Relaxed point defects in ThNa2Te3 (C2/m)

Each is one defect in a periodic cell, named by the atoms that it adds and removes. Nearby atoms may have rearranged, and its site needn't be the most stable one. Unless it was free, the lattice is the bulk crystal's, which may come from another functional.

One interstitial H atom (HNa16Te24Th8, charge +1), loosely relaxed in r2SCAN+rVV10:
49
Lattice="-6.5562 -6.8088 7.3757 -6.5562 6.8088 7.3757 -9.1737 -6.8088 -7.3733" pbc="T T T"
Na -10.504 -6.785 -3.681
Na -6.445 -4.652 -3.493
Te -13.077 -6.822 -1.762
Te -9.242 -4.454 -1.793
Te -13.199 -2.34 -1.763
Te -5.291 -2.322 -1.748
Th -11.705 -9.086 -0.109
Na -7.876 -6.795 0.022
Th -11.82 -4.523 0.002
Th -7.886 -2.275 0.018
Na -3.948 0.016 0.05
Te -14.394 -9.167 1.819
Te -10.636 -6.831 1.782
Te -14.402 -4.481 1.799
Te -6.534 -4.464 1.803
Te -10.469 -2.34 1.784
Te -2.578 -2.327 1.818
Te -6.667 0.001 1.82
Te -14.513 0.085 1.779
H -14.375 -10.911 2.011
Na -17.043 -4.595 3.7
Na -9.217 -4.581 3.666
Na -13.069 -2.216 3.683
Na -5.266 -2.216 3.676
Na -9.216 0.028 3.684
Na -5.269 2.224 3.699
Na -17.14 -8.991 3.775
Na -13.036 -6.727 3.822
Te -7.841 -6.845 5.543
Te -15.639 -6.8 5.589
Te -19.729 -4.455 5.584
Te -11.832 -4.443 5.63
Te -15.717 -2.331 5.556
Te -7.944 -2.31 5.575
Te -11.7 -0.005 5.634
Te -7.957 2.409 5.585
Th -6.653 -4.58 7.221
Na -6.679 0.106 7.268
Na -18.359 -6.811 7.36
Th -14.41 -4.544 7.401
Th -10.498 -2.264 7.428
Th -10.503 2.296 7.421
Th -6.584 4.539 7.399
Te -17.049 -4.45 9.135
Te -9.094 -4.445 9.172
Te -13.083 -2.345 9.184
Te -9.252 0.016 9.193
Na -15.788 -2.217 11.03
Na -11.82 -0.007 11.052

One interstitial H atom (HNa16Te24Th8, charge -1), loosely relaxed in r2SCAN+rVV10:
49
Lattice="-6.5562 -6.8088 7.3757 -6.5562 6.8088 7.3757 -9.1737 -6.8088 -7.3733" pbc="T T T"
Na -10.547 -6.812 -3.637
Na -6.531 -4.565 -3.633
Te -13.062 -2.339 -1.853
Te -13.045 -6.817 -1.773
Te -9.22 -4.475 -1.752
Te -5.295 -2.348 -1.777
Th -15.623 -11.663 -0.086
Th -15.619 -1.967 -0.084
Th -11.823 -9.113 0.01
Na -15.729 -6.812 0.011
Th -11.826 -4.521 0.008
Th -7.857 -2.297 0.003
Na -11.873 -0.005 0.04
Na -3.991 -0.003 0.034
Te -14.387 -9.261 1.727
Te -14.383 -4.369 1.729
Te -10.602 -6.814 1.766
Te -6.466 -4.466 1.77
Te -10.435 -2.328 1.784
Te -2.518 -2.302 1.755
Te -6.648 -0.009 1.804
Te -14.491 -0.007 2.118
Na -16.975 -9.065 3.635
Na -13.153 -6.816 3.635
Na -16.979 -4.57 3.629
Na -9.203 -4.539 3.655
Na -13.08 -2.249 3.743
Na -5.21 -2.229 3.678
Na -5.215 2.212 3.676
Na -9.108 -0.001 3.759
Te -8.104 -6.818 5.443
Te -19.618 -4.488 5.518
Te -15.638 -6.816 5.591
Te -11.853 -4.472 5.598
Te -15.782 -2.355 5.62
Te -7.84 -2.431 5.611
Te -11.633 -0.003 5.62
Te -7.84 2.423 5.615
H -21.441 -6.817 6.759
Th -14.415 -4.527 7.378
Th -10.399 -2.316 7.374
Na -14.388 -0.013 7.375
Th -10.399 2.303 7.378
Te -9.073 -4.517 9.13
Te -13.024 -2.361 9.146
Te -16.99 -4.493 9.163
Te -9.248 -0.007 9.183
Na -15.757 -2.28 11.027
Na -11.87 -0.011 11.11
